Relaxed structures from a DFT study of a regular Zn-O bond near the interface of amorphous HfO2 on amorphous InGa3Zn2O8

They can include metastable forms and reference structures, such as a clean host or a free molecule. Learned potentials proposed many of the starting structures, and made any amorphous part.

A reaction's end (Ga30H2Hf40In10O160Zn20), relaxed in HSE06:
262
Lattice="11 0 0 0 11 0 0 0 25.96" pbc="T T T"
O 6.264 8.417 0.013
Ga 0.855 4.874 0.158
O 0.639 1.36 0.39
Ga 1.796 9.379 0.557
O 4.503 5.771 0.721
O 4.288 10.996 0.66
O 0.493 8.097 0.834
O 10.264 5.862 0.929
O 3.429 8.475 0.904
Zn 4.758 1.901 0.985
In 9.761 2.438 1.107
O 7.708 9.977 1.304
O 1.818 5.513 1.65
Zn 7.291 0.859 1.71
O 7.177 5.861 1.701
Zn 7.066 7.976 1.784
In 9.773 9.81 1.845
O 1.026 10.377 1.949
Ga 1.401 1.288 2.149
O 6.214 2.619 2.131
Zn 5.699 4.586 2.063
Ga 4.491 9.776 2.091
O 3.148 2.027 2.186
Ga 0.505 6.775 2.253
O 0.587 3.017 2.413
In 3.461 6.763 2.445
O 9.008 7.787 2.35
O 9.343 0.862 2.486
O 8.9 3.731 2.532
Ga 8.894 5.617 2.522
Zn 2.608 3.847 2.691
O 5.207 8.076 2.859
O 5.771 0.045 2.993
O 1.719 7.845 3.135
O 4.226 4.902 3.353
O 10.595 5.788 3.535
O 3.328 10.169 3.465
Zn 7.545 2.898 3.597
Zn 4.051 1.007 3.7
Ga 1.501 9.645 3.733
Ga 0.163 4.067 3.904
O 10.293 9.623 3.985
O 1.166 0.733 4.09
O 8.193 6.028 4.293
In 10.084 0.779 4.523
In 9.043 7.937 4.501
Ga 6.738 10.621 4.476
O 1.901 4.282 4.56
Ga 5.436 7.845 4.711
O 7.086 8.853 4.671
O 3.487 6.881 4.87
O 8.031 0.901 4.977
O 10.247 2.955 5.044
O 6.615 3.547 5.09
Ga 3.479 5.033 5.155
O 3.697 1.932 5.286
Ga 7.236 5.168 5.558
O 1.608 9.263 5.586
O 5.911 6.409 5.713
O 5.872 0.176 6.001
In 1.925 1.19 6.022
Ga 2.766 7.994 6.125
Zn 5.091 2.863 6.177
O 4.581 8.648 6.35
O 9.725 7.857 6.457
O 10.81 0.29 6.572
Zn 0.004 9.283 6.687
Ga 7.447 1.023 6.791
Ga 10.476 3.36 6.818
O 4.098 4.494 6.824
Ga 4.752 10.319 7.147
O 1.09 2.605 7.299
O 10.553 5.103 7.32
O 7.957 5.157 7.278
Zn 5.687 7.196 7.415
O 3.032 10.941 7.381
O 6.347 2.275 7.574
O 9.127 2.286 7.594
Ga 9.143 6.573 7.641
O 2.074 7.371 7.703
O 8.319 10.706 7.824
Ga 9.922 0.602 8.219
Zn 0.944 5.854 8.3
O 7.414 7.606 8.265
O 5.795 10.359 8.645
In 7.722 3.555 8.67
O 0.4 9.751 8.663
Ga 4.24 4.608 8.763
O 4.584 6.589 8.882
Ga 7.466 9.365 8.913
Ga 2.203 10.243 8.882
Zn 1.846 2.551 8.99
O 3.825 2.809 9.143
Zn 5.487 1.503 9.213
O 10.213 6.864 9.237
Ga 2.899 7.327 9.431
O 3.51 9.117 9.528
O 6.046 4.57 9.576
O 2.413 5.391 9.583
O 2 0.678 9.955
Ga 10.739 8.658 10.048
O 9.915 0.947 10.053
O 7.218 1.976 10.077
In 6.34 6.585 10.2
O 8.955 9.258 10.182
O 8.872 4.128 10.448
O 6.438 8.786 10.534
O 1.401 7.805 10.557
Ga 9.594 5.842 10.721
Ga 4.87 9.846 10.667
O 4.865 0.668 10.834
O 1.223 2.995 10.75
Ga 8.318 0.856 11.041
Zn 0.525 0.414 11.127
In 3.305 1.925 11.229
O 8.15 6.79 11.198
Ga 1.888 4.682 11.366
Zn 7.215 3.438 11.506
O 0.047 5.15 11.585
O 3.575 3.945 11.702
O 5.073 6.634 11.849
Ga 7.97 8.701 11.751
O 0.145 9.585 11.854
In 10.26 3.105 11.986
O 7.767 10.591 12.263
Ga 1.204 7.982 12.431
O 4.433 9.32 12.363
O 8.29 2.056 12.509
Ga 4.703 5.038 12.547
O 10.911 1.257 12.781
O 2.204 6.276 12.82
O 2.727 0.906 12.937
O 6.24 4.114 12.935
O 10.62 7.21 13.017
Zn 5.624 8.038 13.17
O 1.279 3.669 13.305
O 7.536 8.09 13.429
Zn 10.325 10.416 13.456
Zn 3.403 10.196 13.619
O 9.691 4.217 13.741
Hf 0.28 5.496 13.788
Hf 7.354 0.847 14.085
Hf 1.452 1.886 14.111
O 2.03 8.582 14.082
H 10.155 8.42 14.197
O 4.361 5.229 14.412
O 5.633 2.043 14.71
Hf 3.164 6.896 14.716
Zn 8.386 6.874 14.654
H 9.85 8.899 14.714
O 8.866 10.784 14.762
Hf 5.871 4.039 14.997
O 4.887 7.943 14.978
O 0.536 10.951 15.109
O 8.331 2.203 15.349
O 6.07 10.636 15.265
O 7.468 5.151 15.411
O 1.655 5.657 15.359
O 2.866 2.336 15.537
O 10.106 5.963 15.527
O 3.286 10.536 15.524
O 0.118 2.421 15.631
Hf 9.287 4.024 15.787
Hf 9.863 0.909 16.111
Hf 4.559 0.981 16.118
Hf 1.541 9.499 16.15
O 7.818 7.761 16.314
Hf 6.105 8.893 16.45
O 2.632 7.68 16.607
O 10.96 8.146 16.759
O 5.539 4.041 16.985
Hf 1.787 3.05 17.148
O 10.982 4.196 17.115
Hf 0.695 6.266 17.064
O 10.074 10.436 17.495
O 5.921 1.261 17.597
O 8.463 4.39 17.633
O 5.405 7.247 17.586
Hf 6.867 5.736 17.784
Hf 9.105 8.528 17.768
O 9.474 1.913 17.882
O 3.496 1.985 17.909
O 4.901 9.783 17.909
O 7.463 9.754 17.871
O 2.154 10.111 17.887
O 2.196 4.876 18.018
Hf 3.634 8.136 18.439
O 1.019 1.76 18.46
Hf 5.294 2.925 18.759
O 8.221 6.909 18.763
Hf 10.014 3.72 18.911
O 10.742 5.831 18.916
O 1.63 7.569 19.005
Hf 10.061 0.475 19.237
Hf 6.391 10.997 19.207
Hf 2.674 0.543 19.301
O 6.058 4.868 19.381
O 10.109 8.501 19.558
O 3.795 6.518 19.692
O 6.903 2.164 19.781
Hf 1.757 5.672 19.917
O 4.623 0.967 19.98
O 3.242 9.48 20.094
O 8.349 10.858 20.108
O 0.766 10.847 20.165
O 0.715 3.923 20.286
O 8.816 4.577 20.257
O 9.865 2.13 20.445
O 4.236 3.482 20.424
Hf 9.451 6.549 20.463
Hf 0.943 8.828 20.526
O 6.135 9.791 20.917
O 2.361 1.666 21.093
Hf 4.723 5.374 21.161
Hf 7.579 3.305 21.296
O 0.397 6.84 21.279
O 8.066 7.739 21.353
Hf 0.553 2.324 21.524
O 2.633 5.61 21.741
Hf 8.088 9.681 21.804
Hf 4.365 9.089 21.859
O 10.27 9.524 21.933
Hf 4.212 2.044 21.979
O 6.615 4.952 21.968
O 5.284 7.224 22.008
O 2.279 8.472 22.138
O 4.226 0.002 22.521
O 6.221 2.178 22.507
O 9.111 5.737 22.483
O 8.69 2.834 22.921
O 4.227 3.997 22.888
Hf 7.215 6.722 22.949
O 0.467 3.495 23.12
Hf 1.627 6.801 23.068
O 0.428 0.962 23.225
O 7.152 8.764 23.472
O 8.664 10.783 23.495
Hf 10.657 10.182 23.746
Hf 9.655 4.388 23.853
O 3.158 1.737 24.015
O 0.327 8.237 23.967
O 4.259 8.957 24.009
Hf 7.095 2.237 24.415
O 3.092 6.387 24.4
O 0.294 5.817 24.494
O 5.775 5.998 24.458
Hf 3.922 10.891 24.558
O 6.076 0.345 24.7
Hf 1.266 2.198 24.668
O 8.441 6.683 24.735
Hf 4.132 4.512 24.766
O 8.008 3.99 25.009
O 1.92 10.326 24.966
Hf 7.489 9.968 25.141
O 5.408 3.036 25.402
O 2.317 3.85 25.448
Hf 10.182 7.386 25.387
Hf 4.614 7.487 25.353
O 10.662 3.513 25.525
O 9.596 9.442 25.499
Zn 7.206 5.539 25.793
O 8.212 1.35 25.897

A reaction's end (Ga30H2Hf40In10O160Zn20), relaxed in HSE06:
262
Lattice="11 0 0 0 11 0 0 0 25.96" pbc="T T T"
O 6.339 8.375 0.006
Ga 0.907 4.859 0.17
O 0.671 1.337 0.365
Ga 1.844 9.349 0.544
O 4.549 5.759 0.723
O 4.319 10.983 0.651
O 0.611 8.009 0.787
O 10.302 5.838 0.936
O 3.486 8.462 0.898
Zn 4.783 1.888 0.982
In 9.78 2.432 1.093
O 7.725 9.961 1.323
Zn 7.31 0.849 1.718
O 1.862 5.487 1.669
O 7.217 5.855 1.713
Zn 7.107 7.96 1.796
In 9.793 9.816 1.849
O 1.036 10.345 1.922
Ga 1.419 1.273 2.128
O 6.243 2.602 2.136
Zn 5.742 4.569 2.077
Ga 4.525 9.765 2.085
O 3.17 2.009 2.173
Ga 0.539 6.752 2.257
O 9.069 7.781 2.338
O 0.612 3.003 2.395
In 3.495 6.753 2.44
O 9.37 0.859 2.479
O 8.918 3.707 2.534
Ga 8.93 5.588 2.528
Zn 2.65 3.825 2.696
O 5.243 8.068 2.854
O 5.787 0.034 2.992
O 1.739 7.836 3.138
O 4.262 4.888 3.356
O 3.346 10.156 3.445
O 10.624 5.765 3.538
Zn 7.582 2.852 3.617
Zn 4.064 0.99 3.693
Ga 1.52 9.642 3.715
Ga 0.199 4.046 3.894
O 10.311 9.625 3.985
O 1.186 0.722 4.066
O 8.219 6.022 4.292
In 10.098 0.773 4.514
In 9.07 7.931 4.489
Ga 6.754 10.617 4.477
O 1.932 4.269 4.559
Ga 5.467 7.845 4.704
O 7.115 8.852 4.663
O 3.518 6.881 4.847
O 8.03 0.927 4.948
O 10.276 2.932 5.026
O 6.636 3.539 5.09
Ga 3.508 5.033 5.15
O 3.706 1.932 5.267
Ga 7.253 5.163 5.553
O 1.635 9.284 5.568
O 5.921 6.398 5.698
O 5.881 0.173 5.997
In 1.933 1.198 6.008
Ga 2.792 8.008 6.084
Zn 5.099 2.858 6.161
O 4.602 8.656 6.343
O 9.739 7.859 6.444
O 10.813 0.292 6.551
Zn 0.027 9.281 6.664
Ga 7.444 1.052 6.775
Ga 10.479 3.347 6.801
O 4.114 4.487 6.822
Ga 4.76 10.33 7.153
O 1.091 2.597 7.302
O 10.54 5.098 7.256
O 7.941 5.162 7.289
Zn 5.688 7.177 7.404
O 3.047 10.973 7.381
O 6.324 2.278 7.578
O 9.107 2.285 7.556
Ga 9.124 6.587 7.624
O 2.105 7.35 7.644
O 8.305 10.706 7.774
Ga 9.907 0.596 8.185
Zn 0.952 5.853 8.194
O 7.396 7.617 8.239
O 0.448 9.725 8.607
In 7.714 3.545 8.664
O 5.784 10.394 8.67
Ga 4.223 4.584 8.757
O 4.591 6.579 8.881
Ga 7.463 9.374 8.885
Ga 2.211 10.281 8.882
Zn 1.814 2.533 9.016
O 3.806 2.8 9.193
O 10.224 6.839 9.19
Zn 5.459 1.513 9.251
Ga 2.912 7.333 9.371
O 2.413 5.341 9.474
O 3.516 9.137 9.499
O 6.039 4.548 9.608
O 2.002 0.701 9.982
O 9.93 0.926 10.002
Ga 10.778 8.639 9.987
O 7.221 1.952 10.055
O 8.959 9.205 10.086
In 6.303 6.578 10.222
O 8.876 4.099 10.45
O 1.454 7.697 10.5
O 6.418 8.799 10.541
O 1.092 3.043 10.732
Ga 9.581 5.812 10.655
Ga 4.849 9.87 10.665
O 4.852 0.698 10.918
Ga 8.362 0.879 11.023
Zn 0.516 0.395 11.157
Ga 1.81 4.726 11.214
O 8.148 6.769 11.151
In 3.258 1.946 11.305
Zn 7.149 3.462 11.478
O 0.063 5.315 11.591
Ga 7.992 8.67 11.68
O 0.207 9.518 11.659
O 3.427 3.982 11.75
O 5.057 6.593 11.879
In 10.204 3.128 12.072
O 8.028 10.536 12.247
Ga 1.293 8.056 12.367
O 4.359 9.345 12.357
O 8.182 2.059 12.502
Ga 4.625 5.012 12.61
O 10.747 1.157 12.759
O 2.162 6.341 12.847
O 6.094 3.959 12.942
O 2.533 0.975 12.979
O 10.613 7.352 13.057
Zn 5.582 8.064 13.142
O 1.019 3.636 13.343
Zn 9.833 10.435 13.3
O 7.501 8.086 13.357
O 9.485 4.487 13.595
H 10.338 8.126 13.629
Zn 3.316 10.275 13.592
Hf 0.286 5.503 13.782
Hf 7.099 1.102 14.104
O 2.013 8.633 14.076
Hf 1.215 1.852 14.231
H 10.137 9.235 14.302
O 4.351 5.246 14.452
Zn 8.255 6.875 14.622
Hf 3.168 6.924 14.716
O 5.25 1.973 14.788
O 8.556 0.131 14.938
O 4.904 7.966 14.976
Hf 5.873 3.948 15.061
O 10.389 2.458 15.222
O 7.642 2.719 15.158
O 1.65 5.686 15.319
O 6.007 10.627 15.258
O 0.55 0.175 15.419
O 7.308 5.337 15.508
O 10.123 5.932 15.528
O 3.171 10.574 15.499
O 2.424 2.502 15.668
Hf 9.172 4.072 15.657
Hf 9.816 0.838 16.211
O 7.906 7.892 16.249
Hf 1.486 9.517 16.165
Hf 4.587 0.748 16.286
Hf 6.143 8.894 16.413
O 2.621 7.691 16.602
O 10.955 8.116 16.756
O 5.504 4.039 17.039
Hf 0.697 6.235 17.024
O 0.081 4.034 17.056
Hf 1.922 3.116 17.431
O 8.491 4.377 17.574
O 5.446 7.309 17.605
O 10.117 10.377 17.61
O 6.052 1.26 17.654
Hf 6.857 5.727 17.747
O 4.834 9.9 17.706
Hf 9.116 8.518 17.788
O 9.437 1.861 17.927
O 2.184 10.051 17.916
O 3.572 1.908 17.954
O 2.272 5.028 18.011
O 7.447 9.727 17.953
Hf 3.632 8.182 18.409
O 1.023 1.672 18.531
O 8.233 6.881 18.723
Hf 5.38 2.907 18.789
Hf 10.019 3.695 18.834
O 10.762 5.801 18.86
O 1.657 7.614 19.05
Hf 6.519 0.047 19.284
Hf 10.165 0.478 19.3
Hf 2.742 0.466 19.356
O 6.084 4.867 19.38
O 10.115 8.443 19.603
O 3.832 6.559 19.703
O 6.992 2.166 19.836
Hf 1.798 5.723 19.919
O 4.713 0.959 20.018
O 3.394 9.495 20.08
O 0.827 3.898 20.158
O 8.839 4.552 20.191
O 0.846 10.792 20.225
O 8.439 10.869 20.175
O 4.263 3.47 20.411
Hf 9.468 6.507 20.427
O 9.922 2.159 20.48
Hf 0.919 8.791 20.574
O 6.22 9.785 20.959
O 2.421 1.649 21.1
Hf 4.768 5.366 21.129
Hf 7.684 3.302 21.342
O 0.412 6.785 21.291
O 8.113 7.702 21.357
Hf 0.632 2.388 21.509
O 2.676 5.59 21.736
Hf 8.161 9.644 21.839
Hf 4.436 9.064 21.858
Hf 4.277 2.03 21.98
O 6.65 4.923 21.961
O 5.348 7.2 22.018
O 10.32 9.503 21.966
O 2.333 8.435 22.113
O 9.131 5.645 22.422
O 6.28 2.165 22.52
O 4.266 10.98 22.52
O 4.272 3.98 22.88
Hf 7.267 6.676 22.937
O 8.735 2.826 22.993
O 0.507 3.527 23.11
Hf 1.679 6.773 23.073
O 0.472 0.97 23.209
O 7.263 8.709 23.512
O 8.728 10.763 23.525
Hf 10.726 10.186 23.773
Hf 9.666 4.421 23.912
O 3.196 1.721 24.017
O 0.366 8.219 23.958
O 4.318 8.937 24.009
Hf 7.137 2.208 24.429
O 3.152 6.371 24.392
O 0.353 5.806 24.506
O 5.835 5.969 24.463
Hf 3.957 10.873 24.549
O 6.112 0.313 24.692
Hf 1.301 2.201 24.652
O 8.557 6.516 24.691
Hf 4.18 4.49 24.757
O 1.947 10.293 24.947
O 8.054 3.929 25.097
Hf 7.538 9.964 25.161
O 5.442 3.011 25.402
O 2.365 3.841 25.446
Hf 10.238 7.372 25.393
Hf 4.676 7.466 25.353
O 10.713 3.501 25.528
O 9.654 9.414 25.534
Zn 7.24 5.506 25.809
O 8.246 1.284 25.9
